Relaxed point defects in RbNbTi4ZrSi10As2 (Imm2)

Each is one defect in a periodic cell, named by the atoms that it adds and removes. Nearby atoms may have rearranged, and its site needn't be the most stable one. Unless it was free, the lattice is the bulk crystal's, which may come from another functional.

One interstitial He atom (As10HeNb5Rb5Si50Ti20Zr5), relaxed in r2SCAN with the lattice free:
96
Lattice="7.072 3.5565 -0.0003 10.6075 -3.5555 -0.0004 -15.9104 5.3334 -25.299" pbc="T T T"
Si -8.82 3.555 -25.263
Si -5.284 3.555 -25.264
Si -1.748 3.555 -25.263
Si -14.124 5.333 -25.271
Si -10.588 5.332 -25.271
Si -7.052 5.333 -25.272
Si -3.516 5.333 -25.271
Si 0.02 5.333 -25.272
Si -8.82 7.111 -25.264
Si -5.284 7.111 -25.263
Ti -5.284 1.777 -23.277
Ti -12.356 5.333 -23.275
Ti -8.82 5.333 -23.276
Ti -5.284 5.333 -23.276
Ti -1.748 5.333 -23.276
Si -10.588 3.555 -22.677
Si -7.052 3.555 -22.677
Si -3.516 3.556 -22.677
Si 0.02 3.555 -22.677
Si -7.052 7.111 -22.677
Si -3.517 1.777 -21.092
Si -10.588 5.333 -21.091
Si -7.052 5.333 -21.093
Si -3.516 5.334 -21.091
Si 0.021 5.333 -21.092
Ti -8.818 3.555 -20.52
Ti -5.284 3.556 -20.52
Ti -1.748 3.555 -20.518
Ti 1.788 3.554 -20.52
Ti -5.285 7.111 -20.52
Si -5.284 1.777 -18.531
Si -1.749 1.774 -18.534
Si 1.79 1.777 -18.528
Si -10.587 3.555 -18.53
Si -7.051 3.557 -18.526
Si -3.518 3.555 -18.532
Si 0.022 3.555 -18.532
Si 3.555 3.554 -18.527
Si -5.285 5.334 -18.528
Si -1.747 5.336 -18.534
Nb -3.518 1.776 -16.559
Nb 0.021 1.775 -16.559
Nb -3.516 5.336 -16.559
Nb 0.023 5.335 -16.559
Nb 3.556 1.778 -16.546
As -1.748 3.555 -15.514
As -8.818 3.554 -15.407
As -5.282 3.556 -15.406
As 1.787 3.555 -15.406
As 5.323 3.557 -15.407
Rb -3.56 1.7 -12.702
Rb 0.092 1.731 -12.701
Rb 3.553 1.778 -12.701
Rb 7.017 1.82 -12.702
He -1.744 3.554 -12.713
Rb 0.061 5.41 -12.702
As 1.789 -0.009 -10.096
As 5.33 0.002 -10.099
As 1.779 3.551 -10.099
As 5.319 3.563 -10.096
As -1.75 3.555 -9.903
Zr -3.528 1.77 -8.916
Zr 0.025 1.767 -8.916
Zr 3.554 1.777 -8.937
Zr 7.084 1.787 -8.917
Zr 10.636 1.784 -8.916
Si 5.322 -1.779 -6.732
Si 0.018 -0.001 -6.734
Si 3.556 0.002 -6.741
Si 7.086 0.001 -6.736
Si -1.752 1.773 -6.735
Si 1.79 1.775 -6.74
Si 5.319 1.779 -6.74
Si 8.86 1.781 -6.736
Si 0.022 3.553 -6.736
Si 3.552 3.552 -6.74
Ti 1.788 -0.001 -4.719
Ti 5.323 0.001 -4.718
Ti 8.858 -0.001 -4.722
Ti 12.393 -0.002 -4.718
Ti 5.321 3.555 -4.719
Si 7.089 -1.779 -4.16
Si 0.018 1.777 -4.161
Si 3.554 1.777 -4.159
Si 7.091 1.778 -4.161
Si 10.627 1.777 -4.161
Si 0.018 -0.001 -2.565
Si 3.555 -0.001 -2.565
Si 7.09 0 -2.566
Si 10.626 -0.001 -2.566
Si 14.161 0 -2.565
Ti 5.322 -1.779 -1.946
Ti 8.858 -1.779 -1.948
Ti 1.787 1.776 -1.946
Ti 5.322 1.778 -1.946
Ti 8.858 1.778 -1.948
